Relaxed point defects in BaGa4Se7 (Pmn21)

Each is one defect in a periodic cell, named by the atoms that it adds and removes. Nearby atoms may have rearranged, and its site needn't be the most stable one. Unless it was free, the lattice is the bulk crystal's, which may come from another functional.

One interstitial Se atom (Ba8Ga32Se57, charge -2), loosely relaxed in r2SCAN+rVV10:
97
Lattice="0 -13.018 0 0 -6.509 12.432 -15.3865 0 0" pbc="T T T"
Se -9.419 -7.65 0.022
Se -5.963 -7.642 0.02
Se -11.556 -10.85 0.092
Se -3.834 -10.85 0.089
Se -7.694 -10.592 0.081
Ga -13.475 -14.105 2.302
Ga -1.913 -14.105 2.305
Ga -1.86 -7.704 2.35
Ga -11.513 -4.448 2.331
Ga -3.875 -4.449 2.325
Ga -13.527 -7.701 2.351
Ga -11.528 -10.961 2.52
Ga -3.867 -10.967 2.516
Se -13.631 -5.355 2.842
Se -1.76 -5.36 2.848
Se -13.665 -11.845 2.991
Se -1.728 -11.845 2.994
Se 0 -2.309 3.025
Se -9.405 -11.837 3.087
Se -5.988 -11.842 3.085
Se -9.435 -5.287 3.07
Se -5.953 -5.289 3.066
Ba -7.693 -2.243 3.146
Se -11.399 -2.125 3.103
Se -3.988 -2.127 3.103
Ba -7.695 -8.771 3.166
Se -11.407 -8.617 3.169
Se -3.982 -8.621 3.162
Se 0.001 -8.836 3.293
Ba -15.379 -4.347 5.45
Ga -9.534 -11.975 5.466
Ga -5.854 -11.978 5.464
Ga -9.572 -5.433 5.467
Ga -5.816 -5.436 5.463
Ga -11.534 -15.124 5.575
Ga -3.852 -15.132 5.573
Ga -11.485 -8.623 5.647
Ga -3.904 -8.628 5.638
Se -13.574 -7.701 6.149
Se -1.815 -7.709 6.142
Se -13.669 -14.305 6.157
Se -9.417 -14.253 6.178
Se -5.967 -14.254 6.179
Se -1.715 -14.314 6.154
Se -11.635 -11 6.21
Se -3.751 -11.006 6.201
Se -9.367 -7.705 6.16
Se -6.019 -7.707 6.156
Se -7.693 -4.139 6.187
Ba -15.381 -10.686 6.34
Se -7.693 -10.679 6.257
Se -11.707 -4.469 6.256
Se -3.681 -4.478 6.256
Se -0.019 -5.342 8.327
Ga -1.837 -14.161 8.539
Ga -13.54 -14.144 8.542
Ga -13.838 -7.218 8.484
Ga -1.572 -7.241 8.484
Ga -11.458 -17.478 8.711
Ga -3.94 -17.488 8.708
Ga -11.458 -11.035 8.686
Ga -3.917 -11.05 8.675
Se -13.624 -11.858 9.219
Se -1.755 -11.874 9.213
Se -4.12 -8.75 9.167
Se -11.25 -8.738 9.181
Se -11.44 -15.113 9.334
Se -3.941 -15.122 9.333
Se -9.367 -11.997 9.261
Se -6.013 -11.997 9.256
Se 0 -8.895 9.293
Se -9.258 -5.102 9.261
Se -6.139 -5.112 9.258
Ba -7.692 -8.785 9.401
Ba -7.693 -15.136 9.476
Se -15.378 -15.214 9.559
Se -12.694 -5.892 10.091
Se -2.712 -5.908 10.092
Ga -3.884 -8.477 11.536
Ga -9.513 -18.363 11.638
Ga -5.878 -18.363 11.635
Ga -9.515 -11.918 11.646
Ga -5.861 -11.912 11.64
Ga -11.489 -8.502 11.553
Ba -0.011 -17.75 11.826
Ga -11.514 -15.037 11.806
Ga -3.871 -15.036 11.804
Ba -0.005 -11.017 12.288
Se -11.592 -10.9 12.335
Se -3.788 -10.887 12.331
Se -13.691 -14.38 12.413
Se -1.694 -14.378 12.412
Se -7.69 -10.588 12.415
Se -13.674 -7.992 12.391
Se -1.702 -7.984 12.393
Se -9.443 -7.616 12.363
Se -5.935 -7.616 12.356

One interstitial Se atom (Ba8Ga32Se57, charge -1, atomic moments summing to 0.7 μB), loosely relaxed in r2SCAN+rVV10:
97
Lattice="0 -13.018 0 0 -6.509 12.432 -15.3865 0 0" pbc="T T T"
Se -11.604 -10.909 0.022
Ba -0.072 -10.803 0.019
Se -7.714 -10.624 0.046
Se -5.984 -7.661 0.009
Se -7.699 -4.097 0.011
Se -3.82 -10.843 0.094
Ga -13.435 -14.063 2.267
Ga -1.903 -14.103 2.307
Ga -13.509 -7.656 2.352
Ga -1.856 -7.645 2.353
Ga -11.55 -4.455 2.386
Ga -3.863 -4.454 2.372
Ga -11.5 -10.962 2.458
Ga -3.862 -10.935 2.523
Se -1.737 -5.331 2.931
Se -15.338 -2.305 2.93
Se -13.633 -11.824 3.017
Se -1.733 -11.847 3.034
Se -13.657 -5.354 2.975
Se -9.394 -11.846 3.071
Se -5.965 -11.828 3.09
Se -15.384 -8.912 3.139
Se -11.359 -8.615 3.071
Se -9.454 -5.296 3.075
Se -5.949 -5.296 3.083
Se -11.395 -2.119 3.095
Se -3.97 -2.123 3.118
Ba -7.674 -8.772 3.174
Se -3.961 -8.594 3.169
Ba -7.706 -2.268 3.156
Ga -9.506 -12.026 5.461
Ga -5.839 -11.976 5.473
Ga -11.425 -8.721 5.538
Ga -9.589 -5.454 5.471
Ga -5.816 -5.446 5.474
Ga -11.551 -15.145 5.564
Ga -3.885 -15.118 5.591
Ba -0.176 -3.913 5.569
Ga -3.869 -8.616 5.651
Se -13.643 -14.21 6.139
Se -13.517 -7.896 6.081
Se -9.364 -7.733 6.145
Se -9.413 -14.308 6.162
Se -6.005 -14.255 6.17
Se -1.823 -14.131 6.172
Se -11.606 -11.066 6.179
Se -3.742 -10.991 6.227
Se -7.69 -10.691 6.247
Se -5.991 -7.716 6.173
Se -1.779 -7.707 6.172
Se -11.748 -4.495 6.227
Se -7.699 -4.167 6.205
Ba -0.026 -10.737 6.34
Se -3.677 -4.459 6.266
Se -15.193 -5.686 7.937
Ga -13.604 -14.185 8.547
Ga -13.627 -7.598 8.462
Ga -1.842 -14.188 8.583
Ga -11.532 -11.027 8.646
Ga -1.583 -7.357 8.556
Ga -11.537 -17.458 8.677
Ga -3.907 -17.5 8.726
Ga -3.865 -11.03 8.704
Se -13.666 -11.9 9.241
Se -11.399 -8.674 9.21
Se -3.969 -8.699 9.219
Se -9.381 -5.212 9.244
Se -0.026 -15.528 9.323
Se -11.455 -15.097 9.292
Se -3.977 -15.122 9.328
Se -5.992 -11.919 9.281
Se -1.736 -11.919 9.285
Se -9.398 -11.846 9.267
Se -6.111 -5.179 9.266
Ba -7.712 -15.178 9.408
Se -15.381 -8.992 9.351
Ba -7.596 -8.746 9.376
Se -13.198 -5.581 9.898
Se -2.455 -5.725 10.062
Ga -9.531 -18.412 11.628
Ga -5.866 -18.392 11.644
Ga -11.481 -8.576 11.642
Ga -3.861 -8.528 11.618
Ga -9.528 -11.92 11.655
Ga -5.862 -11.919 11.673
Ga -11.511 -15.075 11.757
Ga -3.888 -15.033 11.79
Se -9.405 -7.673 12.324
Se -13.653 -14.302 12.389
Se -1.734 -14.274 12.392
Se -9.413 -14.186 12.387
Ba -15.361 -10.89 12.385
Se -11.634 -10.928 12.368
Se -3.771 -10.911 12.373
Se -1.703 -7.911 12.398
Se -13.616 -7.838 12.351
Se -5.92 -7.64 12.376

One interstitial Ba atom (Ba9Ga32Se56, charge +2), loosely relaxed in r2SCAN+rVV10:
97
Lattice="0 -13.018 0 0 -6.509 12.432 -15.3865 0 0" pbc="T T T"
Se -11.656 -10.871 0.041
Se -7.688 -10.602 0.033
Se -9.381 -7.642 0.036
Ba -15.351 -4.443 0.027
Se -11.639 -4.409 0.041
Se -7.663 -4.059 0.011
Se -13.643 -1.276 0.003
Se -9.385 -1.114 0.031
Se -13.641 -7.702 0.054
Ga -1.944 -1.188 2.157
Ga -3.974 -10.901 2.305
Ga -13.504 -14.093 2.361
Ga -1.825 -7.596 2.369
Ga -3.864 -4.519 2.426
Ga -11.508 -10.892 2.484
Ga -13.552 -7.581 2.45
Ga -11.569 -4.449 2.499
Se -1.814 -11.831 2.556
Se -13.632 -11.801 3.029
Se -6.004 -11.807 3.032
Se -9.419 -11.763 3.091
Se -3.951 -8.582 3.081
Se -13.703 -5.285 3.106
Se -9.45 -5.28 3.099
Se -6.003 -5.317 3.052
Se -1.721 -5.315 3.054
Ba -7.697 -2.245 3.144
Se -11.419 -2.079 3.134
Se -4.005 -2.137 3.07
Se -0.003 -8.894 3.244
Ba -7.658 -8.697 3.159
Se -11.41 -8.545 3.159
Se -0.053 -2.217 3.265
Ba -0.572 -12.664 5.171
Ga -5.816 -11.925 5.414
Ga -4.024 -15.29 5.523
Ga -9.495 -11.894 5.471
Ga -3.814 -8.59 5.53
Ga -5.925 -5.517 5.452
Ga -9.524 -5.391 5.491
Ga -11.414 -15.057 5.576
Ga -11.352 -8.535 5.604
Se -3.648 -10.98 6.12
Se -5.981 -14.185 6.173
Se -9.364 -14.142 6.222
Se -5.945 -7.798 6.159
Se -9.272 -7.656 6.207
Se -1.739 -7.62 6.208
Se -3.838 -4.591 6.175
Se -7.68 -4.111 6.231
Se -13.539 -14.327 6.32
Se -11.623 -10.87 6.268
Se -7.646 -10.639 6.257
Se -13.289 -7.324 6.321
Ba -15.219 -4.459 6.318
Se -11.598 -4.349 6.26
Se -1.878 -14.967 6.483
Ba -14.897 -9.902 6.714
Ga -3.87 -17.427 8.639
Ga -3.776 -10.97 8.602
Ga -1.859 -7.481 8.602
Ga -11.49 -17.324 8.715
Ga -1.85 -14.138 8.748
Ga -13.477 -14.024 8.701
Ga -11.469 -10.901 8.743
Ga -13.345 -7.394 8.748
Se -1.586 -11.793 9.056
Se -5.989 -5.267 9.237
Se -5.9 -11.762 9.259
Se -13.606 -11.734 9.347
Se -9.363 -11.746 9.336
Se -3.923 -8.611 9.253
Se -9.416 -5.229 9.32
Se -1.731 -5.218 9.281
Ba -7.684 -15.207 9.437
Se -4.006 -15.056 9.357
Se -11.358 -14.987 9.41
Ba -7.628 -8.686 9.405
Se -11.316 -8.547 9.411
Se -13.596 -5.155 9.397
Se -15.313 -15.336 9.457
Se -15.291 -8.599 9.505
Ga -5.882 -18.413 11.617
Ga -9.547 -18.383 11.708
Ga -9.511 -11.885 11.737
Ga -5.843 -11.899 11.664
Ga -3.875 -8.619 11.713
Ga -3.91 -15.035 11.802
Ga -11.491 -15.011 11.873
Ga -11.468 -8.556 11.878
Se -3.79 -17.401 12.32
Se -1.686 -7.92 12.27
Ba -15.301 -17.25 12.385
Se -1.737 -14.268 12.408
Se -6.006 -14.153 12.411
Se -3.722 -10.968 12.392
Se -5.928 -7.662 12.372

One interstitial Ga atom (Ba8Ga33Se56, charge +3), loosely relaxed in r2SCAN+rVV10:
97
Lattice="0 -13.018 0 0 -6.509 12.432 -15.3865 0 0" pbc="T T T"
Se -7.694 -10.65 0.042
Se -9.425 -7.698 0.018
Se -5.961 -7.693 0.017
Se -11.661 -4.454 0.023
Se -3.725 -4.452 0.015
Se -7.693 -4.143 0.044
Se -13.726 -7.921 0.119
Se -1.658 -7.915 0.111
Ba -15.385 -4.498 0.155
Ga -13.558 -14.177 2.306
Ga -1.826 -14.179 2.303
Ga -11.538 -11.043 2.43
Ga -3.85 -11.043 2.425
Ga -13.451 -7.615 2.459
Ga -1.933 -7.612 2.45
Ga -11.546 -4.46 2.481
Ga -3.842 -4.46 2.473
Se -13.687 -11.88 2.972
Se -1.701 -11.882 2.969
Se -9.41 -11.79 3.088
Se -5.977 -11.787 3.084
Se -11.365 -8.667 3.086
Ba -7.694 -8.661 3.126
Se -4.018 -8.665 3.077
Se -13.68 -5.341 3.092
Se -9.429 -5.285 3.101
Se -5.959 -5.283 3.095
Se -1.709 -5.341 3.087
Se -11.436 -2.085 3.094
Se -3.948 -2.085 3.089
Se 0.001 -2.396 3.2
Ba -7.694 -2.186 3.158
Se 0 -8.838 3.547
Ga -3.947 -14.999 5.549
Ga -9.532 -11.857 5.475
Ga -5.851 -11.854 5.472
Ga -11.37 -8.64 5.502
Ga -4.011 -8.629 5.49
Ga -9.53 -5.353 5.489
Ga -5.856 -5.352 5.482
Ga -11.437 -14.997 5.556
Ga -15.384 -8.055 5.871
Ba -0.005 -11.678 5.982
Se -13.206 -7.115 6.123
Se -2.173 -7.11 6.119
Se -9.389 -14.101 6.231
Se -5.995 -14.099 6.223
Se -11.732 -10.906 6.227
Se -3.653 -10.897 6.219
Se -7.693 -10.532 6.238
Se -9.399 -7.626 6.244
Se -5.986 -7.623 6.235
Se -13.579 -14.28 6.282
Se -1.806 -14.283 6.28
Se -11.595 -4.289 6.255
Se -3.793 -4.291 6.251
Se -7.693 -4.055 6.256
Ba 0 -4.053 6.351
Se -0.001 -8.909 8.309
Ga -13.376 -7.485 8.535
Ga -2.012 -7.481 8.531
Ga -11.525 -17.408 8.713
Ga -3.868 -17.407 8.709
Ga -13.521 -14.096 8.695
Ga -1.869 -14.096 8.692
Ga -11.577 -10.988 8.707
Ga -3.812 -10.983 8.7
Se -13.697 -11.818 9.338
Se -9.439 -11.777 9.305
Se -5.948 -11.773 9.3
Se -1.694 -11.819 9.336
Se -11.416 -8.621 9.324
Se -3.972 -8.617 9.32
Se -13.681 -5.286 9.299
Se -9.431 -5.284 9.297
Se -5.962 -5.282 9.294
Se -1.712 -5.283 9.298
Se -0.002 -15.383 9.435
Se -11.425 -15.079 9.423
Se -3.965 -15.077 9.42
Ba -7.696 -8.745 9.43
Ba -7.696 -15.242 9.456
Ga -9.531 -18.453 11.687
Ga -5.856 -18.451 11.684
Ga -9.543 -11.939 11.703
Ga -5.843 -11.936 11.697
Ga -11.513 -8.602 11.807
Ga -3.869 -8.599 11.802
Ga -11.528 -15.12 11.884
Ga -3.857 -15.115 11.881
Ba -0.002 -17.586 12.321
Se -13.696 -7.862 12.337
Se -1.685 -7.859 12.334
Se -11.659 -17.5 12.423
Se -3.728 -17.496 12.419
Se -9.414 -7.713 12.402
Se -5.968 -7.71 12.4

One interstitial Ga atom (Ba8Ga33Se56, charge +1), loosely relaxed in r2SCAN+rVV10:
97
Lattice="0 -13.018 0 0 -6.509 12.432 -15.3865 0 0" pbc="T T T"
Ba 0 -10.794 0.082
Se -7.69 -10.648 0.06
Ba -15.382 -4.29 0.065
Se -7.69 -4.255 0.073
Ga -13.546 -14.11 2.344
Ga -1.835 -14.113 2.35
Ga -13.538 -7.61 2.317
Ga -1.843 -7.611 2.326
Ga -11.583 -10.975 2.443
Ga -3.801 -10.976 2.448
Ga -11.571 -4.42 2.443
Ga -3.813 -4.428 2.451
Ba -7.69 -2.013 2.963
Se -13.685 -11.843 3.066
Se -9.435 -11.772 3.071
Se -5.948 -11.774 3.074
Se -1.7 -11.847 3.073
Se -15.381 -8.887 3.123
Ba -7.689 -8.742 3.136
Se -11.432 -8.616 3.06
Se -3.947 -8.618 3.071
Se -13.654 -5.345 3.061
Se -1.728 -5.348 3.07
Se -9.396 -5.154 3.053
Se -5.989 -5.162 3.06
Se -15.382 -2.402 3.117
Se -11.43 -2.062 3.08
Se -3.951 -2.069 3.085
Ga -9.643 -5.428 5.387
Ga -5.748 -5.438 5.397
Ga -3.86 -15.051 5.544
Ga -11.526 -15.042 5.541
Ga -9.53 -11.956 5.466
Ga -5.856 -11.956 5.47
Ga -11.588 -8.608 5.499
Ga -3.796 -8.611 5.513
Se -9.375 -14.253 6.124
Se -6.009 -14.253 6.128
Se -9.477 -7.708 6.061
Se -5.909 -7.717 6.072
Se -13.655 -14.222 6.166
Se -1.733 -14.23 6.168
Se -11.65 -10.961 6.2
Se -3.734 -10.967 6.203
Se -13.674 -7.751 6.164
Se -1.708 -7.754 6.169
Se -11.705 -4.392 6.189
Se -3.686 -4.4 6.193
Ba -15.383 -10.803 6.28
Se -7.694 -10.649 6.258
Ba -15.383 -4.252 6.266
Se -7.695 -4.406 6.45
Ga -7.711 -6.421 8.077
Ga -13.523 -7.614 8.548
Ga -11.681 -17.359 8.637
Ga -3.71 -17.37 8.641
Ga -1.816 -14.063 8.564
Ga -13.568 -14.047 8.563
Ga -1.854 -7.61 8.553
Ga -11.579 -10.943 8.656
Ga -3.8 -10.949 8.659
Se -15.38 -15.386 9.33
Se -11.477 -15.036 9.302
Se -3.909 -15.047 9.308
Se -5.86 -11.952 9.306
Se -9.516 -11.94 9.301
Se -13.697 -11.777 9.273
Se -1.683 -11.793 9.274
Se -11.376 -8.584 9.292
Se -3.997 -8.59 9.295
Se -13.695 -5.347 9.278
Se -1.686 -5.342 9.277
Ba -7.676 -15.076 9.447
Se -15.382 -8.868 9.363
Se -9.525 -4.951 9.392
Se -5.859 -4.982 9.393
Ba -7.678 -9.29 9.584
Ga -9.554 -18.44 11.747
Ga -9.587 -11.988 11.701
Ga -5.791 -11.988 11.707
Ga -5.827 -18.443 11.751
Ga -11.546 -15.111 11.762
Ga -3.831 -15.113 11.768
Ga -11.534 -8.575 11.753
Ga -3.837 -8.576 11.757
Se -9.391 -7.723 12.312
Se -5.98 -7.724 12.322
Se -11.69 -17.477 12.421
Se -3.692 -17.478 12.425
Se -13.663 -14.258 12.364
Se -1.717 -14.257 12.372
Se -9.438 -14.248 12.419
Se -5.938 -14.246 12.427
Se -11.671 -10.934 12.415
Se -3.708 -10.935 12.422
Se -13.651 -7.747 12.38
Se -1.724 -7.744 12.386

One interstitial Ga atom (Ba8Ga33Se56, charge +2, atomic moments summing to 0.7 μB), loosely relaxed in r2SCAN+rVV10:
97
Lattice="0 -13.018 0 0 -6.509 12.432 -15.3865 0 0" pbc="T T T"
Se -11.674 -10.973 -0.001
Se -3.708 -10.976 0.002
Se -7.691 -10.632 0.029
Se -7.691 -4.223 0.043
Ba -15.384 -10.786 0.103
Ba -15.382 -4.287 0.078
Ga -13.543 -14.105 2.346
Ga -1.838 -14.107 2.35
Ga -13.527 -7.607 2.354
Ga -1.854 -7.611 2.358
Ga -11.578 -4.409 2.429
Ga -3.806 -4.415 2.432
Ga -11.572 -10.962 2.467
Ga -3.811 -10.965 2.47
Ba -7.69 -2 2.935
Se -9.396 -5.16 3.016
Se -5.987 -5.167 3.017
Se -13.677 -11.836 3.07
Se -9.425 -11.774 3.069
Se -5.958 -11.778 3.07
Se -1.707 -11.839 3.075
Se -15.382 -8.884 3.145
Ba -7.688 -8.747 3.101
Se -11.4 -8.601 3.107
Se -3.979 -8.604 3.11
Se -13.651 -5.336 3.072
Se -1.732 -5.341 3.077
Se -15.382 -2.391 3.122
Se -11.421 -2.057 3.077
Se -3.959 -2.061 3.08
Ga -9.662 -5.394 5.335
Ga -5.723 -5.401 5.338
Ga -11.527 -15.026 5.534
Ga -3.857 -15.027 5.536
Ga -9.519 -11.945 5.465
Ga -5.864 -11.944 5.467
Ga -11.571 -8.614 5.551
Ga -3.813 -8.618 5.555
Se -9.376 -14.242 6.128
Se -6.006 -14.24 6.131
Se -9.435 -7.651 6.098
Se -5.948 -7.655 6.103
Se -13.655 -14.229 6.174
Se -1.729 -14.231 6.176
Se -11.64 -10.965 6.206
Se -3.742 -10.968 6.21
Se -13.663 -7.756 6.18
Se -1.722 -7.756 6.183
Se -11.701 -4.387 6.169
Se -3.686 -4.389 6.172
Ba -15.383 -10.824 6.28
Se -7.692 -10.624 6.254
Ba -15.384 -4.263 6.255
Se -7.692 -4.317 6.37
Ga -7.702 -6.206 7.926
Ga -11.658 -17.408 8.611
Ga -3.73 -17.413 8.613
Ga -13.554 -14.094 8.57
Ga -1.829 -14.097 8.572
Ga -13.528 -7.639 8.566
Ga -1.851 -7.638 8.57
Ga -11.581 -10.968 8.663
Ga -3.799 -10.972 8.669
Se -15.383 -15.414 9.341
Se -11.44 -15.092 9.307
Se -3.942 -15.096 9.311
Se -9.494 -11.919 9.295
Se -5.886 -11.923 9.299
Se -13.683 -11.827 9.29
Se -1.696 -11.833 9.294
Se -11.379 -8.606 9.294
Se -3.999 -8.61 9.296
Se -13.678 -5.364 9.281
Se -1.709 -5.365 9.285
Ba -7.686 -15.019 9.442
Se -15.382 -8.909 9.364
Se -9.485 -5.055 9.382
Se -5.9 -5.068 9.382
Ba -7.685 -9.207 9.543
Ga -9.584 -11.977 11.695
Ga -5.798 -11.978 11.699
Ga -9.545 -18.466 11.796
Ga -5.836 -18.468 11.795
Ga -11.529 -15.118 11.772
Ga -3.848 -15.121 11.777
Ga -11.549 -8.581 11.753
Ga -3.825 -8.584 11.754
Se -9.392 -7.747 12.318
Se -5.982 -7.747 12.322
Se -13.644 -14.28 12.397
Se -1.736 -14.279 12.4
Se -9.429 -14.236 12.42
Se -5.948 -14.236 12.424
Se -11.678 -10.94 12.405
Se -3.703 -10.942 12.407
Se -13.656 -7.739 12.382
Se -1.722 -7.738 12.386

Se in place of one Ba atom (Ba7Ga32Se57, charge +2), loosely relaxed in r2SCAN+rVV10:
96
Lattice="0 -13.018 0 0 -6.509 12.432 -15.3865 0 0" pbc="T T T"
Se -13.758 -8.105 0.104
Se -1.633 -8.098 0.107
Se -0.007 -10.237 1.486
Ga -13.556 -14.102 2.196
Ga -1.826 -14.103 2.197
Ga -11.497 -10.881 2.325
Ga -3.89 -10.883 2.327
Ga -13.369 -7.483 2.382
Ga -2.016 -7.48 2.386
Ga -11.546 -4.353 2.402
Ga -3.841 -4.352 2.406
Se -13.685 -11.73 3.032
Se -1.7 -11.729 3.035
Se -13.685 -5.244 2.987
Se -9.443 -5.201 3.036
Se -5.944 -5.2 3.039
Se -1.702 -5.242 2.992
Se -9.449 -11.774 3.052
Se -5.937 -11.777 3.056
Se -11.353 -8.571 3.111
Se -4.029 -8.573 3.117
Se -15.384 -2.269 3.124
Ba -7.695 -2.185 3.112
Se -11.454 -1.982 3.063
Se -3.927 -1.98 3.064
Ba -7.691 -8.694 3.152
Se -15.385 -8.732 3.369
Ga -9.56 -5.367 5.428
Ga -5.826 -5.365 5.431
Ga -11.525 -15.033 5.543
Ga -3.858 -15.032 5.544
Ga -9.546 -11.912 5.456
Ga -5.837 -11.912 5.459
Ga -11.499 -8.567 5.588
Ga -3.886 -8.566 5.594
Se -9.406 -14.186 6.138
Se -5.977 -14.184 6.141
Se -13.664 -7.757 6.095
Se -1.723 -7.754 6.097
Se -13.658 -14.208 6.166
Se -1.727 -14.206 6.168
Se -11.677 -10.934 6.178
Se -3.707 -10.933 6.183
Se -7.692 -10.598 6.191
Se -9.408 -7.643 6.151
Se -5.977 -7.639 6.155
Se -11.679 -4.382 6.157
Se -3.706 -4.381 6.161
Se -7.694 -4.096 6.198
Ba 0 -4.267 6.411
Ba 0.001 -10.872 6.541
Ga -13.539 -7.607 8.519
Ga -1.847 -7.606 8.519
Ga -11.568 -17.517 8.62
Ga -3.821 -17.519 8.624
Ga -13.565 -14.155 8.574
Ga -1.823 -14.156 8.576
Ga -11.567 -11.003 8.655
Ga -3.82 -11.006 8.66
Se -9.437 -11.837 9.241
Se -5.95 -11.841 9.243
Se -13.663 -5.366 9.247
Se -9.43 -5.31 9.234
Se -5.957 -5.317 9.236
Se -11.447 -15.152 9.303
Se -3.941 -15.153 9.306
Se 0 -8.914 9.286
Se -11.431 -8.637 9.255
Se -3.954 -8.639 9.256
Se -1.725 -5.367 9.251
Se 0 -15.435 9.397
Ba -7.694 -15.31 9.365
Se -13.643 -11.903 9.36
Se -1.745 -11.906 9.368
Ba -7.694 -8.778 9.359
Ga -9.519 -18.497 11.627
Ga -5.865 -18.498 11.629
Ga -9.565 -11.985 11.629
Ga -5.825 -11.98 11.631
Ga -11.535 -15.256 11.74
Ga -3.855 -15.251 11.743
Ga -11.519 -8.605 11.716
Ga -3.866 -8.605 11.718
Se -9.399 -7.762 12.333
Se -5.984 -7.761 12.337
Se -13.639 -7.7 12.278
Se -1.748 -7.696 12.281
Se -11.675 -17.595 12.356
Se -3.709 -17.592 12.358
Se -7.691 -17.189 12.418
Se -9.491 -14.254 12.393
Se -5.893 -14.243 12.408
Se -11.677 -10.968 12.39
Se -3.711 -10.967 12.393
Se -7.697 -10.735 12.423
Ba -15.384 -10.636 12.42

Se in place of one Ba atom (Ba7Ga32Se57, charge -2), loosely relaxed in r2SCAN+rVV10:
96
Lattice="0 -13.018 0 0 -6.509 12.432 -15.3865 0 0" pbc="T T T"
Se -7.694 -10.578 0.009
Se -7.694 -4.106 0.012
Ba 0.001 -4.194 0.102
Se -0.002 -10.378 0.869
Ga -13.514 -7.606 2.231
Ga -1.871 -7.609 2.23
Ga -13.561 -14.062 2.339
Ga -1.826 -14.066 2.34
Ga -11.605 -10.983 2.428
Ga -3.781 -10.985 2.428
Ga -11.581 -4.486 2.448
Ga -3.805 -4.49 2.448
Se -15.384 -9.126 2.787
Se -9.415 -11.739 3.03
Se -5.969 -11.745 3.03
Se -9.429 -5.304 3.034
Se -5.958 -5.308 3.034
Ba -7.691 -8.727 3.102
Se -11.431 -8.623 3.08
Se -3.955 -8.624 3.079
Se -13.674 -5.383 3.124
Se -1.712 -5.386 3.123
Se -15.385 -2.393 3.102
Ba -7.692 -2.197 3.126
Se -11.442 -2.14 3.084
Se -3.944 -2.144 3.086
Se -13.411 -12.015 3.503
Se -1.973 -12.017 3.499
Ga -9.54 -11.907 5.413
Ga -5.845 -11.908 5.413
Ga -9.544 -5.409 5.424
Ga -5.843 -5.41 5.424
Ga -11.529 -15.072 5.533
Ga -3.857 -15.074 5.536
Ga -11.514 -8.583 5.534
Ga -3.87 -8.582 5.534
Se -9.42 -14.181 6.141
Se -5.965 -14.179 6.144
Se -13.672 -7.819 6.117
Se -1.714 -7.815 6.118
Se -13.671 -14.338 6.223
Se -1.716 -14.336 6.226
Se -3.766 -10.921 6.25
Se -7.692 -10.633 6.227
Se -9.419 -7.676 6.158
Se -5.965 -7.675 6.161
Se -11.64 -4.42 6.19
Se -3.748 -4.423 6.192
Se -7.693 -4.122 6.205
Se -11.619 -10.921 6.251
Ba -0.001 -10.914 6.345
Ba -0.001 -4.296 6.375
Ga -13.531 -7.611 8.521
Ga -1.855 -7.611 8.522
Ga -13.565 -14.168 8.614
Ga -1.823 -14.171 8.616
Ga -11.572 -17.493 8.653
Ga -3.818 -17.496 8.655
Ga -3.847 -10.951 8.701
Ga -11.54 -10.948 8.702
Se -13.671 -5.359 9.246
Se -1.718 -5.36 9.249
Se -11.423 -15.136 9.317
Se -3.965 -15.138 9.318
Se -13.655 -11.855 9.255
Se -1.733 -11.86 9.258
Se -9.409 -11.773 9.3
Se -5.979 -11.776 9.299
Se 0.001 -8.895 9.316
Se -11.426 -8.592 9.339
Se -3.959 -8.596 9.338
Se -9.432 -5.252 9.304
Se -5.958 -5.258 9.304
Ba -7.694 -15.226 9.406
Ba -7.692 -8.678 9.417
Se 0.001 -15.397 9.493
Ga -9.599 -18.343 11.713
Ga -5.788 -18.346 11.713
Ga -9.554 -11.926 11.691
Ga -5.834 -11.925 11.69
Ga -11.572 -15.081 11.783
Ga -3.816 -15.081 11.785
Ga -11.515 -8.512 11.827
Ga -3.869 -8.515 11.826
Se -13.498 -13.869 12.327
Se -1.886 -13.874 12.326
Se -11.766 -17.445 12.412
Se -3.622 -17.447 12.412
Se -9.416 -14.212 12.357
Se -5.972 -14.209 12.356
Se -11.642 -10.873 12.42
Se -3.744 -10.877 12.42
Se -13.63 -7.649 12.391
Se -9.395 -7.621 12.377
Se -5.988 -7.624 12.379
Se -1.757 -7.65 12.392
